Relaxed crystal structures

La2GaAlO6 (R-3), relaxed in r2SCAN:
{"group": "R-3", "cell": {"a": 5.449, "c": 13.234}, "sites": [["La", "6c", 0, 0, 0.2499], ["Al", "3a", 0, 0, 0], ["Ga", "3b", 0, 0, 0.5], ["O", "18f", 0.1153, 0.3269, 0.082]]}

LaGaTeO6 (P312), relaxed in r2SCAN:
{"group": "P312", "cell": {"a": 5.154, "c": 5.237}, "sites": [["La", "1a", 0, 0, 0], ["Ga", "1d", "1/3", "2/3", 0.5], ["Te", "1f", "2/3", "1/3", 0.5], ["O", "6l", 0.3772, 0.0083, 0.292]]}

LaGa(BO3)2 (R-3), relaxed in r2SCAN:
{"group": "R-3", "cell": {"a": 4.852, "c": 16.164}, "sites": [["La", "3a", 0, 0, 0], ["Ga", "3b", 0, 0, 0.5], ["B", "6c", 0, 0, 0.2353], ["O", "18f", 0.2529, -0.053, 0.2394]]}

La3Ga3Al2O12 (Ia-3d), relaxed in r2SCAN:
{"group": "Ia-3d", "cell": {"a": 12.534}, "sites": [["La", "24c", 0.125, 0, 0.25], ["Al", "16a", 0, 0, 0], ["Ga", "24d", 0.375, 0, 0.25], ["O", "96h", -0.0313, 0.0472, 0.1446]]}

La2YGa3Al2O12 (I41/acd), relaxed in r2SCAN:
{"group": "I4_1/acd", "origin": 2, "cell": {"a": 12.418, "c": 12.404}, "sites": [["La", "16e", 0.124, 0, 0.25], ["Y", "8b", 0, 0.25, 0.125], ["Al", "16c", 0, 0, 0], ["Ga", "16e", 0.3751, 0, 0.25], ["Ga", "8a", 0, 0.25, 0.375], ["O", "32g", -0.0322, 0.0518, 0.1444], ["O", "32g", 0.1442, -0.0317, 0.049], ["O", "32g", 0.0457, 0.1473, -0.0259]]}

La2NdGa3Al2O12 (I41/acd), relaxed in r2SCAN:
{"group": "I4_1/acd", "origin": 2, "cell": {"a": 12.488, "c": 12.497}, "sites": [["La", "16e", 0.1247, 0, 0.25], ["Nd", "8b", 0, 0.25, 0.125], ["Al", "16c", 0, 0, 0], ["Ga", "16e", 0.3751, 0, 0.25], ["Ga", "8a", 0, 0.25, 0.375], ["O", "32g", -0.0315, 0.0494, 0.1447], ["O", "32g", 0.1445, -0.0314, 0.0479], ["O", "32g", 0.0465, 0.1451, -0.0298]]}
